Relaxed surfaces of PdMo13S26 (P-3)

Miller indices refer to the conventional cell with roughly a = 11.3 Å, c = 12.3 Å. A slab's termination, or an adsorbate's site, needn't be the most stable one. Unless it was free, the lattice is the bulk crystal's, which may come from another functional.

A (0001) slab (26 Mo, 2 Pd and 52 S atoms), relaxed in r2SCAN+rVV10:
80
Lattice="11.4688 0 0 -5.7344 9.9323 0 0 0 24.3693" pbc="T T F"
S 6.617 0.24 7.295
S 3.523 1.006 7.292
S 0.445 1.782 7.307
S 8.836 2.548 7.292
S 5.734 3.311 7.286
S 2.634 4.082 7.295
S 7.952 5.61 7.295
S 4.844 6.378 7.292
S -4.414 8.655 7.307
S 3.968 9.427 7.307
S -0.433 4.871 7.361
S 1.733 7.122 7.361
S -1.299 7.872 7.361
Mo 7.068 2.026 8.832
Mo 3.954 2.798 8.832
Mo 6.18 5.109 8.832
Mo 1.765 0.504 8.861
Mo 10.15 1.276 8.861
Mo 0.891 3.552 8.867
Mo -2.223 4.321 8.862
Mo 3.104 5.847 8.862
Mo -3.104 7.384 8.867
Mo 5.288 8.152 8.861
Mo 2.212 8.928 8.867
Mo -0.881 9.697 8.862
Mo 0 6.622 8.953
S 5.734 3.311 10.348
S 6.62 0.271 10.414
S 3.525 1.041 10.411
S 0.447 1.768 10.422
S 8.805 2.533 10.411
S 2.659 4.064 10.414
S 7.924 5.598 10.414
S 4.873 6.359 10.411
S -4.426 8.661 10.422
S 3.98 9.435 10.422
S -0.475 4.719 10.467
S 1.885 7.162 10.467
S -1.41 7.984 10.467
Pd 0 6.622 11.762
Pd 5.734 3.311 12.608
S 1.755 0.497 13.947
S 10.161 1.271 13.947
S 7.145 1.948 13.902
S 3.849 2.771 13.902
S 6.209 5.213 13.902
S 5.288 8.164 13.947
S 0.861 3.573 13.958
S -2.19 4.334 13.955
S 3.076 5.869 13.955
S 0 6.622 14.021
S -3.071 7.4 13.958
S 2.209 8.892 13.958
S -0.886 9.662 13.955
Mo 5.734 3.311 15.416
Mo 6.616 0.235 15.507
Mo 3.522 1.004 15.502
Mo 0.446 1.78 15.508
Mo 8.838 2.548 15.502
Mo 2.63 4.085 15.507
Mo -0.446 4.824 15.537
Mo 7.957 5.612 15.507
Mo 4.843 6.38 15.502
Mo 1.78 7.134 15.537
Mo -1.334 7.907 15.537
Mo -4.416 8.656 15.508
Mo 3.97 9.429 15.508
S 7.034 2.06 17.008
S 4.002 2.811 17.008
S 6.168 5.061 17.008
S 1.766 0.506 17.062
S 10.148 1.277 17.062
S 0.89 3.554 17.077
S -2.218 4.322 17.074
S 3.101 5.85 17.074
S 0 6.622 17.083
S -3.102 7.384 17.077
S 5.289 8.15 17.062
S 2.211 8.926 17.077
S -0.883 9.692 17.074
